Relaxed structures: Fm-3m NbN(100) on F-43m BN(100)

5 cells of NbN(100) on 8 of BN(100), with [031] along [001]; the film is strained by +3.7% and +3.7% in the plane and −1.1% along its normal. The learned potential PET-MAD placed the film on the substrate, for up to three pairs of terminations. DFT then relaxed up to 6 Å on each side of the interface, with the rest of the substrate held and the rest of the film rigid, and the same atoms of each slab alone.

The strained slab of Fm-3m NbN(100) alone (30 N and 30 Nb atoms), relaxed in r2SCAN+rVV10:
60
Lattice="5.1061 5.1061 0 -5.1061 5.1061 0 0 0 25.6" pbc="T T F"
N 3.291 5.357 7.212
N 0.331 6.46 7.17
N 2.319 2.373 7.346
N -0.701 3.4 7.292
N -3.767 4.425 7.28
Nb 0.144 1.234 7.518
Nb 1.247 4.526 7.492
Nb -1.728 5.511 7.541
Nb 2.426 7.473 7.525
Nb -0.679 8.338 7.504
Nb 3.402 5.603 9.441
Nb 0.11 6.44 9.446
Nb -0.803 3.212 9.521
Nb -3.973 4.416 9.485
N 1.292 4.419 9.495
Nb -2.6 7.368 9.516
N 0.406 1.381 9.601
N -1.849 5.241 9.597
N 2.15 7.511 9.583
N -0.814 8.601 9.588
N 3.403 5.27 11.635
N 0.402 6.457 11.644
N 2.111 2.393 11.69
N -0.722 3.555 11.697
Nb 2.51 7.383 11.745
Nb 0.025 1.417 11.776
N -3.839 4.396 11.757
Nb 1.391 4.559 11.783
Nb -1.748 5.616 11.752
Nb -0.856 8.208 11.779
N 0.217 1.312 13.871
Nb 2.26 2.333 13.871
Nb -0.804 3.354 13.871
Nb -3.867 4.375 13.871
N 1.239 4.375 13.871
N -1.825 5.397 13.871
Nb 3.281 5.397 13.871
Nb 0.218 6.418 13.871
N 2.26 7.439 13.871
N -0.804 8.46 13.871
N 2.273 2.351 16.011
N -0.791 3.372 16.011
N -3.855 4.393 16.011
N 3.294 5.415 16.011
N 0.23 6.436 16.011
Nb 0.229 1.329 16.151
Nb 1.25 4.392 16.151
Nb -1.814 5.413 16.151
Nb 2.271 7.456 16.151
Nb -0.793 8.477 16.151
Nb 2.263 2.341 18.063
Nb -0.801 3.362 18.063
Nb -3.865 4.383 18.063
Nb 3.284 5.405 18.063
Nb 0.22 6.426 18.063
N 0.226 1.32 18.321
N 1.247 4.384 18.321
N -1.816 5.405 18.321
N 2.268 7.448 18.321
N -0.795 8.469 18.321

The interface (64 B, 94 N and 30 Nb atoms), relaxed in r2SCAN+rVV10:
188
Lattice="5.1061 5.1061 0 -5.1061 5.1061 0 0 0 40.96" pbc="T T F"
N -0.002 3.834 6.75
N -2.555 6.387 6.75
N 2.551 6.387 6.75
N -0.002 8.94 6.75
B -0.996 3.83 7.703
B 0.99 3.831 7.703
B -3.549 6.383 7.703
B -1.563 6.384 7.703
B 1.557 6.383 7.703
B 3.543 6.384 7.703
B -0.996 8.936 7.703
B 0.99 8.937 7.703
N -1.277 2.553 8.528
N 1.275 2.553 8.528
N -3.83 5.106 8.528
N -1.278 5.106 8.528
N 1.276 5.106 8.528
N 3.828 5.106 8.528
N -1.277 7.659 8.528
N 1.275 7.659 8.528
B 0 0.021 9.452
B 0 2.533 9.453
B -2.553 2.574 9.452
B 2.553 2.574 9.452
B -2.553 5.086 9.453
B 0 5.127 9.452
B 2.553 5.086 9.453
B 0 7.639 9.453
N -0.001 1.276 10.343
N -2.554 3.829 10.343
N -0.001 3.83 10.333
N 2.553 3.829 10.343
N -2.554 6.383 10.333
N -0.001 6.383 10.343
N 2.553 6.383 10.333
N -0.001 8.936 10.333
B -1.276 1.276 11.242
B 1.276 1.276 11.242
B -3.83 3.83 11.242
B -1.277 3.83 11.242
B 1.277 3.83 11.242
B 3.83 3.83 11.242
B -1.276 6.383 11.242
B 1.276 6.383 11.242
N -1.277 2.553 12.145
N 1.277 2.553 12.145
N -3.83 5.106 12.145
N -1.277 5.106 12.145
N 1.277 5.106 12.145
N 3.83 5.106 12.145
N -1.276 7.659 12.145
N 1.276 7.659 12.145
B 0 0 13.048
B -2.553 2.553 13.048
B 0 2.553 13.048
B 2.553 2.553 13.048
B -2.553 5.106 13.048
B 0 5.106 13.048
B 2.553 5.106 13.048
B 0 7.659 13.048
N 0 1.276 13.95
N -2.553 3.83 13.95
N 0 3.83 13.95
N 2.553 3.83 13.95
N -2.553 6.383 13.95
N 0 6.383 13.95
N 2.553 6.383 13.95
N 0 8.936 13.95
B -1.276 1.276 14.853
B 1.276 1.276 14.853
B -3.83 3.83 14.853
B -1.277 3.83 14.853
B 1.277 3.83 14.853
B 3.83 3.83 14.853
B -1.276 6.383 14.853
B 1.276 6.383 14.853
N -1.277 2.553 15.756
N 1.277 2.553 15.756
N -3.83 5.106 15.756
N -1.277 5.106 15.756
N 1.277 5.106 15.756
N 3.83 5.106 15.756
N -1.276 7.659 15.756
N 1.276 7.659 15.756
B 0 0 16.658
B -2.553 2.553 16.658
B 0 2.553 16.658
B 2.553 2.553 16.658
B -2.553 5.106 16.658
B 0 5.106 16.658
B 2.553 5.106 16.658
B 0 7.659 16.658
N 0.001 8.936 17.545
N 0.007 1.264 17.561
N -2.521 3.816 17.557
N -0.002 3.829 17.579
N 2.518 3.842 17.559
N -2.553 6.384 17.555
N -0.007 6.396 17.56
N 2.551 6.382 17.561
B 3.798 3.862 18.431
B 1.307 8.9 18.433
B -1.239 3.799 18.49
B 1.237 3.86 18.492
B -3.809 6.332 18.453
B 3.83 6.34 18.467
B -1.297 6.437 18.452
B 1.275 6.427 18.469
N -3.782 5.043 19.33
N 3.813 5.085 19.348
N -1.329 7.723 19.334
N -1.234 2.495 19.409
N 1.264 2.502 19.408
N -1.265 5.158 19.394
N 1.238 5.162 19.412
N 1.294 7.679 19.357
B -2.525 4.798 20.139
B 0.014 2.112 20.203
B 2.522 2.87 20.157
B -0.018 5.531 20.186
B -0.021 7.911 20.25
B 2.548 5.165 20.344
B 2.569 7.599 20.341
B 0.017 9.964 20.254
N 0.112 1.025 21.125
N -2.375 3.826 21.129
N -0.126 6.614 21.109
N 2.393 3.846 21.151
Nb -0.219 7.149 23.017
Nb 0.318 0.656 23.105
Nb -1.859 4.155 23.139
N -0.653 2.492 23.157
Nb 1.839 3.547 23.171
N 0.637 5.284 23.23
N -2.538 6.359 23.192
N 3.683 4.57 23.349
Nb 2.519 6.443 23.331
N 1.395 8.381 23.275
Nb -0.249 2.332 25.245
N -1.549 4.383 25.326
Nb -2.697 6.512 25.334
N -0.572 7.408 25.323
N 1.539 3.532 25.369
Nb 3.657 4.175 25.423
N -4.579 5.281 25.38
Nb 0.639 5.618 25.354
N 2.778 6.385 25.399
Nb 1.561 8.323 25.405
N -0.581 2.347 27.461
Nb 1.628 3.177 27.49
Nb -1.558 4.228 27.472
N 0.501 5.217 27.527
Nb -4.43 5.693 27.546
N -2.291 6.363 27.508
Nb 2.386 6.522 27.505
Nb -0.27 7.361 27.546
N 3.617 4.384 27.571
N 1.474 8.662 27.551
Nb -0.468 2.34 29.672
N 1.574 3.361 29.672
N -1.49 4.382 29.672
Nb 3.616 4.382 29.672
N -4.553 5.404 29.672
Nb 0.553 5.404 29.672
Nb -2.511 6.425 29.672
N 2.595 6.425 29.672
N -0.469 7.446 29.672
Nb 1.574 8.467 29.672
N -0.456 2.358 31.812
N 3.629 4.401 31.812
N 0.566 5.422 31.812
N -2.498 6.443 31.812
N 1.587 8.485 31.812
Nb 1.585 3.378 31.952
Nb -1.478 4.399 31.952
Nb -4.542 5.421 31.952
Nb 2.606 6.442 31.952
Nb -0.457 7.463 31.952
Nb -0.466 2.348 33.864
Nb 3.619 4.391 33.864
Nb 0.556 5.412 33.864
Nb -2.508 6.433 33.864
Nb 1.577 8.475 33.864
N 1.582 3.37 34.122
N -1.481 4.391 34.122
N -4.545 5.412 34.122
N 2.604 6.434 34.122
N -0.46 7.455 34.122
